Relaxed structures: amorphous Ge38In9Se53

A learned potential made each cell by melting and quenching, and DFT then relaxed it at 0 K.

A cell of the glass, with its volume free (Ge37In8Se52), relaxed in r2SCAN+rVV10:
97
Lattice="13.7079 0 0 0 13.7079 0 0 0 13.7079" pbc="T T T"
Ge 0.237 3.699 0.235
Se 1.733 11.053 0.347
Se 4.671 4.29 0.404
Se 8.548 4.921 0.624
Se 8.884 8.818 0.627
Ge 0.082 0.053 0.706
Ge 6.824 3.296 0.758
Se 5.312 9.69 0.828
Se 8.703 12.695 0.884
In 6.956 7.002 0.988
Se 12.416 2.129 1.055
Se 12.02 10.706 1.101
Ge 11.848 6.987 1.295
Se 2.478 0.797 1.469
Se 0.429 7.859 1.843
Se 1.654 4.566 1.991
Ge 3.76 7.893 1.969
Ge 3.729 2.973 2.194
Se 6.504 1.558 2.426
Ge 10.427 9.254 2.509
Ge 4.435 11.406 2.528
Ge 10.087 3.611 2.804
In 0.648 10.361 2.843
Ge 8.916 11.319 2.871
Se 5.659 6.808 3.215
Se 13.564 12.995 3.203
Se 11.47 5.675 3.381
Ge 1.875 0.446 3.741
Se 3.158 9.625 3.79
Se 6.666 11.482 3.977
In 13.614 4.304 4.207
Se 11.758 2.255 4.362
Se 8.357 4.283 4.523
Ge 7.477 2.108 4.58
Ge 3.874 3.894 4.579
Se 10.108 12.577 4.625
Se 8.949 8.324 4.731
Se 3.177 12.776 5.138
Se 1.862 2.453 5.23
Se 1.241 6.525 5.263
Se 13.011 9.875 5.261
Ge 6.977 9.488 5.439
Ge 5.136 7.695 5.751
Se 5.52 2.771 6.045
Ge 8.584 0.25 6.129
Ge 3.334 5.78 6.132
Ge 13.178 12.336 6.23
In 10.27 10.159 6.259
Ge 10.578 1.9 6.465
In 1.247 8.818 6.841
In 3.774 0.92 6.913
Se 3.931 9.446 7.206
Ge 12.847 3.985 7.386
Se 6.685 6.444 7.427
Se 12.746 1.411 7.509
Se 7.825 10.611 7.452
Se 10.241 4.033 7.642
Se 10.865 8.027 7.882
Se 1.169 11.439 7.958
Se 11.256 12.064 7.994
Se 3.198 4.664 8.364
Se 4.934 12.673 8.395
In 8.239 8.305 8.716
Ge 4.862 6.177 9.039
Se 2.177 1.311 9.083
Se 0.568 7.575 9.142
Ge 9.269 0.785 9.196
Se 7.013 2.246 9.151
Ge 4.022 8.469 9.404
Ge 12.954 11.115 9.425
Se 13.385 4.221 9.781
Ge 12.183 8.707 9.829
Ge 6.079 0.206 10.086
Ge 2.811 12.707 10.067
In 13.116 1.485 10.218
Ge 10.873 4.273 10.203
Ge 1.913 9.238 10.527
Se 6.071 9.262 10.459
Se 8.036 12.746 10.559
Ge 3.42 2.567 10.982
Se 8.965 7.104 10.994
Se 10.601 1.897 11.099
Ge 7.883 3.722 11.085
Se 5.594 5.306 11.157
Se 13.46 12.66 11.167
Se 10.222 10.732 11.614
Se 4.431 0.299 11.824
Ge 6.706 7.377 11.972
Ge 10.933 8.405 12.207
Se 1.261 2.163 12.301
Se 2.616 7.848 12.486
Se 7.377 1.926 12.672
Ge 3.674 10.193 12.716
Ge 7.983 10.839 13.005
Se 12.736 5.537 13.081
Ge 0.392 9.033 13.298
Ge 11.138 12.494 13.336

A cell of the glass, with its volume free (Ge38In10Se53), relaxed in r2SCAN+rVV10:
101
Lattice="13.8334 0 0 0 13.8334 0 0 0 13.8334" pbc="T T T"
Ge 1.078 1.181 0.598
Se 0.399 3.835 0.721
Ge 0.553 10.7 0.885
Ge 3.606 8.342 1.199
Se 7.162 2.57 1.492
Se 13.178 13.488 1.646
Se 7.991 11.185 1.708
Ge 6.433 4.812 1.94
In 12.429 6.811 1.979
Ge 10.237 12.155 2.234
Se 4.047 4.494 2.26
Se 12.227 9.373 2.394
Se 4.903 13.097 2.405
In 4.622 1.891 2.714
Se 8.36 7.748 2.745
Se 2.488 10.436 2.677
Se 1.886 1.514 2.921
Se 10.944 4.947 2.942
Se 0.982 6.55 3.11
Se 8.968 0.283 3.39
Ge 7.938 9.879 3.644
In 2.349 12.863 3.598
Ge 7.412 5.976 4.117
In 0.611 9.104 4.107
Se 5.804 10.131 4.642
Se 12.429 2.017 4.702
Ge 12.351 4.439 4.802
Se 5.086 6.392 4.822
Ge 9.996 1.875 4.944
Se 9.819 10.792 4.929
Se 13.602 11.68 4.903
Se 5.743 2.128 5.126
Ge 8.66 4.098 5.445
Se 2.404 3.744 5.522
Ge 0.685 5.7 5.489
Ge 8.296 12.823 5.468
Se 2.777 8.592 5.643
Ge 5.384 13.498 5.63
Ge 5.689 8.33 6.25
Se 2.872 13.443 6.164
Se 10.652 5.203 6.44
Se 12.842 8.403 6.402
Se 8.087 7.599 6.526
Ge 12.085 13.512 6.555
In 4.875 4.393 6.745
Se 9.706 0.513 7.004
Ge 2.116 1.822 6.997
Ge 13.479 10.645 7.064
In 9.583 9.731 7.468
Se 7.486 3.898 7.607
Ge 2.301 8.609 7.942
Ge 13.69 1.306 8.094
Ge 0.272 7.115 8.202
Se 11.64 11.639 8.239
Ge 5.785 13.242 8.239
Se 4.038 2.208 8.441
Ge 10.661 3.486 8.434
Se 1.547 10.874 8.407
Se 7.19 11.026 8.446
Se 13.186 3.682 8.453
Ge 4.698 8.488 8.606
Se 4.836 6.059 8.942
In 7.584 6.281 8.907
Ge 10.969 8.113 9.32
Se 7.353 0.773 9.529
Se 4.089 12.514 9.777
Se 10.276 5.583 9.928
Ge 8.732 12.507 10.009
Se 13.184 8.484 10.074
Se 0.845 0.427 10.263
Se 10.905 1.234 10.526
Ge 13.333 5.322 10.51
Ge 5.833 10.08 10.584
In 2.656 2.366 10.66
Ge 7.663 8.288 10.77
Se 1.946 4.863 10.935
Se 9.795 9.447 11.021
Ge 5.644 13.605 11.507
Ge 12.932 1.141 11.849
Se 7.158 4.181 11.827
Se 7.33 11.843 11.975
Ge 2.823 10.045 12.091
Se 12.723 10.841 12.401
Ge 9.462 1.604 12.484
Ge 12.935 3.584 12.504
In 9.849 5.539 12.557
Ge 6.734 1.963 12.887
Se 4.277 6.684 12.877
Se 3.867 2.128 12.97
Se 7.996 7.486 13.115
Se 12.002 7.055 13.201
Se 2.117 12.299 13.151
Ge 12.32 13.029 13.315
Ge 6.368 5.749 13.466
In 2.818 4.499 13.571
Se 1.494 8.501 13.646
Se 4.933 10.048 13.636
Se 9.96 13.209 13.603
Ge 10.982 9.438 13.687
Se 10.78 3.319 13.761
Ge 4.486 12.526 13.781

A cell of the glass, with its volume free (Ge37In8Se51), relaxed in r2SCAN+rVV10:
96
Lattice="13.6576 0 0 0 13.6576 0 0 0 13.6576" pbc="T T T"
Ge 12.468 1.617 0.008
In 6.363 3.704 0.25
Se 7.26 10.897 0.265
In 3.694 9.474 0.354
Se 6.152 0.922 0.52
Se 7.079 6.372 0.473
Se 10.703 8.589 0.727
Se 3.118 12.03 0.915
Se 0.805 1.11 1.15
Se 1.402 4.546 1.269
Ge 0.098 6.606 1.311
Ge 0.579 12.306 1.363
Ge 3.877 1.551 1.463
Se 11.105 2.649 1.658
Ge 8.436 12.485 1.723
Se 11.017 12.141 1.766
Ge 9.943 6.464 1.865
Ge 12.439 9.999 2.06
Se 5.269 8.757 2.337
Se 4.903 3.657 2.448
Ge 3.449 5.815 2.373
Se 1.438 8.315 2.399
Se 12.306 6.045 3.17
In 10.943 0.638 3.272
Ge 3.352 12.11 3.284
Ge 0.239 3.99 3.477
Se 8.867 7.755 3.726
Se 4.296 0.533 3.758
Se 8.712 3.886 3.765
Se 1.051 12.239 4.014
Ge 4.556 10.127 4.072
Ge 8.468 11.529 4.166
Se 12.209 9.552 4.479
Ge 7.014 2.126 4.609
Se 2.169 5.317 4.691
Ge 1.414 0.989 4.814
Se 5.53 5.909 4.828
Ge 7.888 5.871 4.776
Ge 0.99 7.603 4.809
Se 8.86 0.247 4.862
Se 12.483 1.103 5.377
Ge 6.416 10.927 5.491
Ge 10.55 10.866 5.518
Se 2.963 9.221 5.648
Ge 10.801 7.23 6.166
Ge 11.821 12.748 6.589
Se 5.442 12.833 6.565
In 4.856 7.678 6.696
Ge 9.644 3.468 6.918
Se 3.776 2.898 7.035
Se 8.72 5.91 7.037
Se 7.392 2.377 7.104
Se 6.834 9.29 7.164
Ge 1.5 0.285 7.432
Ge 2.213 4.721 7.426
Se 12.296 5.473 7.446
Ge 5.706 4.332 7.465
Se 10.499 9.567 7.579
Se 0.131 11.955 7.654
Se 10.364 13.517 8.328
Se 0.539 8.712 8.373
Se 0.325 2.18 8.578
Se 3.771 6.398 8.653
Ge 5.898 11.988 8.778
Ge 8.983 11.361 8.907
Ge 13.017 6.832 9.165
Se 3.497 10.964 9.511
Ge 2.827 13.31 9.488
Se 4.968 0.687 9.642
Se 10.085 3.482 9.556
Ge 12.622 10.071 9.937
In 11.841 1.496 10.005
Ge 6.165 3.916 9.986
Se 7.56 5.942 10.364
Se 11.222 7.781 10.463
Ge 2.127 8.187 10.58
Se 8.132 0.207 10.718
Ge 8.158 2.639 10.753
Se 6.229 9.137 10.837
Ge 1.567 2.555 10.914
Se 0.784 6.022 10.898
Se 9.843 10.863 11.289
Se 1.676 0.104 11.499
Ge 4.641 10.733 11.738
Se 4.672 4.025 11.897
Se 12.95 3.257 12.02
In 5.514 6.751 11.976
In 5.731 13.174 12.005
Se 0.534 9.78 12.07
Se 11.842 13.491 12.119
Ge 8.994 5.851 12.52
Ge 8.317 9.169 12.515
In 12.743 7.674 12.687
Ge 9.413 12.948 12.685
Se 8.852 3.282 12.966
Se 3.137 7.126 13.042

A cell of the glass, with its volume free (Ge38In10Se53), relaxed in r2SCAN+rVV10:
101
Lattice="13.8801 0 0 0 13.8801 0 0 0 13.8801" pbc="T T T"
Se 9.464 4.978 0.266
Ge 6.728 12.718 0.347
In 3.251 13.294 0.453
Se 4.746 11.137 0.628
Se 10.382 11.002 0.668
Se 7.863 8.051 0.852
Se 13.205 4.144 1.352
Se 11.911 7.711 1.389
Ge 11.312 2.53 1.502
Se 3.063 4.184 1.496
Ge 5.456 5.119 1.484
Se 1.751 9.817 1.457
Ge 0.763 2.08 1.712
In 2.111 7.009 1.813
Ge 9.816 9.018 1.895
Se 4.707 7.487 1.955
Se 7.582 2.009 2.119
Se 12.681 0.496 2.37
Ge 9.309 0.162 2.47
Se 3.947 0.915 2.549
Se 7.567 12.094 2.601
Ge 11.826 5.702 3.27
Ge 1.634 11.514 3.311
In 6.181 0.15 3.701
Ge 0.443 6.499 3.83
Se 5.405 4.437 3.923
Se 13.085 10.851 3.929
Se 1.056 2.533 4.208
Se 8.134 6.543 4.214
In 8.003 3.577 4.335
Ge 9.171 8.987 4.392
Se 10.751 3.175 4.482
Ge 5.433 6.89 4.464
Se 2.949 9.882 4.641
Ge 2.638 0.604 4.725
Ge 12.595 1.258 4.765
Ge 13.453 8.651 4.921
Se 11.198 7.728 5.152
Se 2.294 6.188 5.32
Se 9.923 11.553 5.343
Se 7.988 0.977 5.375
Ge 12.161 12.499 5.627
Se 4.355 2.233 5.991
Se 5.277 12.576 6.294
In 2.207 3.85 6.473
Ge 3.436 11.033 6.641
Ge 8.102 6.665 6.87
In 10.805 3.261 7.147
Se 8.271 4.114 7.206
Se 12.897 4.914 7.245
Se 7.344 9.786 7.168
Se 5.656 6.353 7.322
Se 0.197 8.773 7.292
Se 1.613 12.381 7.324
Ge 9.02 11.477 7.625
Ge 4.537 0.537 7.718
Se 0.801 1.915 7.782
In 12.928 11.228 7.85
In 8.421 0.257 7.89
Ge 12.085 7.263 8.05
Se 3.783 9.184 8.144
Se 10.864 1.017 8.378
Ge 6.184 4.423 8.729
Se 10.62 10.116 8.923
Ge 2.344 0.339 8.987
Se 2.404 4.954 9.056
Ge 5.937 9.641 9.088
Se 6.321 1.029 9.194
Ge 0.195 3.881 9.324
Ge 9.631 6.594 9.731
Se 13.046 12.778 10.118
Ge 1.981 7.233 10.286
Se 13.286 7.18 10.324
Se 10.712 4.411 10.411
Se 5.674 11.547 10.472
Se 7.462 5.766 10.687
Ge 3.461 2.157 10.818
Ge 6.524 7.956 10.865
Ge 11.511 11.054 11.192
Ge 1.426 12.503 11.157
Se 9.418 12.51 11.331
Se 1.54 9.964 11.589
Ge 13.016 5.072 11.698
Se 4.654 4.233 11.839
Se 10.337 8.032 11.791
Se 7.863 2.124 12.018
In 4.12 10.205 12.122
Se 1.398 2.554 12.172
Se 4.599 7.636 12.151
Se 4.654 0.548 12.37
Ge 9.811 3.419 12.408
Ge 8.18 8.826 12.504
Se 11.56 1.832 12.832
Se 1.483 6.446 12.87
Ge 2.619 4.361 13.067
Ge 8.416 11.167 13.105
Ge 11.342 6.321 13.354
In 9.406 0.273 13.549
Ge 5.818 2.558 13.63
Se 0.74 13.031 13.628
Ge 0.071 10.518 13.656

A cell of the glass, with its volume free (Ge38In8Se53), relaxed in r2SCAN+rVV10:
99
Lattice="13.9458 0 0 0 13.9458 0 0 0 13.9458" pbc="T T T"
Se 0.432 2.179 0.049
Se 5.803 12.992 0.167
Ge 6.135 1.374 0.51
Se 11.301 4.295 0.526
Ge 12.124 2.004 0.84
Se 5.895 9.36 0.819
In 1.143 5.04 0.965
Ge 7.975 5.41 1.39
Ge 1.134 8.947 1.391
Se 13.255 10.675 1.42
Se 9.311 7.369 1.549
In 1.388 0.317 1.636
Ge 8.818 2.965 1.627
Ge 4.255 12.193 2.041
Ge 9.458 10.7 2.136
Se 3.912 6.175 2.307
Ge 7.208 9.758 2.739
Se 9.472 13.024 2.677
Se 6.505 2.289 2.769
Ge 11.625 5.01 2.877
Ge 11.66 9.806 2.891
Se 3.561 0.44 3.047
Ge 6.21 6.044 3.08
Ge 12.136 1.713 3.306
Ge 12.088 7.427 3.432
Se 0.542 7.477 3.417
Se 13.518 13.741 3.56
Ge 4.022 8.555 3.675
Se 13.404 3.687 3.815
Se 6.063 11.633 3.89
Se 9.705 4.46 4.254
Se 6.659 8.073 4.398
Ge 8.127 12.831 4.634
Ge 7.67 1.287 4.713
Ge 10.068 2.108 4.688
Se 2.282 10.771 4.651
Se 5.708 4.593 4.935
Se 12.117 10.856 5.071
In 1.882 13.784 5.302
Se 10.874 7.159 5.467
Ge 3.278 5.111 5.718
Se 3.404 7.66 5.93
Ge 1.045 8.87 5.907
Ge 11.095 9.266 6.509
Se 2.111 2.426 6.729
Ge 3.486 10.988 6.744
Se 10.809 1.484 6.829
Ge 9.497 12.529 6.846
Ge 6.519 1.876 6.937
Ge 6.509 5.74 7.036
Se 8.853 10.005 7.068
Se 3.923 13.339 7.14
Se 5.696 10.15 7.308
Se 8.031 3.771 7.516
Se 13.107 5.287 7.603
Se 0.126 13.219 7.554
Se 4.336 4.871 8.038
Ge 4.109 2.312 8.238
Se 1.934 10.014 8.218
Se 7.636 13.831 8.246
Ge 0.503 1.529 8.382
Se 9.469 6.641 8.412
Se 12.289 8.961 8.545
Ge 5.714 12.29 8.502
In 12.137 2.995 8.688
Ge 11.956 12.121 9.086
Ge 11.823 6.624 9.219
Ge 1.101 4.869 9.331
Ge 1.72 12.35 9.358
In 9.074 9.062 9.645
Ge 8.175 4.965 9.841
Se 0.969 7.312 9.845
Ge 4.646 9.372 10.039
Se 11.807 0.505 10.093
Se 1.767 1.167 10.428
Se 10.226 3.723 10.515
Se 9.81 11.613 10.644
Se 6.819 8.317 10.769
Se 13.693 11.465 10.825
Se 5.411 11.698 10.755
Se 13.584 3.898 11.117
Ge 9.797 0.182 11.561
Ge 11.76 5.481 11.576
Se 10.366 8.232 11.84
Ge 1.793 7.249 12.022
In 13.852 13.913 12.005
Se 2.954 5.231 12.432
Ge 3.85 0.017 12.518
Se 3.42 8.953 12.536
Ge 11.2 10.524 12.523
Se 6.922 5.803 13.192
Se 7.992 2.206 13.301
In 8.046 8.403 13.259
Se 13.925 7.56 13.535
Se 1.874 12.631 13.604
Se 11.508 13.913 13.589
Se 4.107 2.287 13.759
In 4.592 6.869 13.76
Se 9.01 10.98 13.782

A cell of the glass, with its volume free (Ge38In10Se53), relaxed in r2SCAN+rVV10:
101
Lattice="13.8841 0 0 0 13.8841 0 0 0 13.8841" pbc="T T T"
Ge 9.096 1.123 0.076
Se 1.085 8.373 0.211
In 2.217 0.621 0.257
Se 8.426 12.448 0.315
Se 11.562 0.331 0.442
Ge 7.607 8.785 0.718
Se 11.469 10.363 0.67
In 2.852 10.234 1.031
Se 1.043 12.27 1.038
Ge 9.328 5.286 1.164
Se 5.967 0.795 1.452
Se 13.28 3.957 1.504
Se 5.526 7.609 1.74
Ge 10.492 12.336 1.77
Se 7.145 4.291 2.005
Se 2.83 2.297 2.199
Se 12.402 7.087 2.17
Se 4.983 11.015 2.388
Ge 7.11 12.726 2.409
Ge 11.048 8.96 2.535
In 1.333 6.022 2.617
In 10.351 2.1 2.847
Ge 11.405 4.884 2.855
Se 8.758 8.558 2.935
Ge 4.542 0.942 3.305
In 0.424 2.452 3.396
Ge 6.328 6.089 3.515
Se 1.628 9.188 3.524
Ge 3.952 12.462 4.026
Se 8.888 0.065 4.111
Se 12.734 0.491 4.111
Se 4.052 5.403 4.059
Se 11.564 10.324 4.42
Se 5.499 2.35 5.016
Ge 13.688 9.562 5.105
Ge 2.724 10.627 5.137
Se 0.772 4.341 5.171
Se 8.96 3.763 5.336
Ge 12.228 4.09 5.294
Ge 7.771 1.678 5.44
Se 6.468 9.143 5.573
Ge 7.688 6.846 5.663
Se 5.606 12.5 5.803
Ge 11.031 7.274 5.999
Ge 11.984 1.65 6.133
Se 2.302 1.072 6.352
Se 13.498 7.63 6.373
Se 0.793 11.331 6.356
Ge 4.062 5.366 6.459
Ge 4.342 9.441 6.722
Se 10.129 11.743 7.057
Se 6.331 5.267 7.187
Se 3.11 7.422 7.285
Se 11.668 5.199 7.353
Ge 3.089 3.165 7.546
In 7.799 10.568 7.528
Ge 0.194 1.455 7.572
Ge 10.324 0.197 7.707
Se 7.992 0.952 7.715
Ge 9.916 3.388 7.695
In 4.465 13.63 7.872
Ge 10.708 8.463 8.232
Ge 11.946 10.629 8.614
Se 1.019 3.389 8.802
Se 4.781 2.115 8.925
Se 8.366 8.459 8.959
Se 2.831 11.825 9.141
Ge 4.723 10.155 9.16
Se 13.748 13.628 9.196
Se 6.428 11.994 9.289
Ge 0.1 6.797 9.551
Se 8.784 4.775 9.703
Se 3.481 5.289 9.873
In 6.146 5.326 10.002
Ge 11.469 0.418 10.074
Se 11.526 7.117 10.092
Se 0.829 9.174 10.126
Se 11.839 2.851 10.192
Ge 2.274 1.621 10.742
Ge 3.629 8.266 10.844
Se 10.923 11.072 10.848
Ge 9.696 3.156 11.233
Se 8.742 0.988 11.475
In 8.061 10.106 11.457
Se 5.938 7.484 11.571
Ge 2.727 12.022 11.585
Ge 3.566 3.69 11.708
Se 0.209 5.72 11.839
Ge 11.143 8.818 12.018
Se 5.982 3.499 12.078
Ge 13.618 9.444 12.219
Ge 12.814 13.851 12.208
Se 4.013 0.024 12.329
Ge 2.175 6.859 12.463
Se 4.15 10.274 12.464
Se 0.448 1.879 12.643
Ge 0.385 11.84 12.585
Se 8.527 6.759 13.313
Se 10.424 3.738 13.418
In 5.93 5.683 13.701
Se 3.183 5.033 13.796
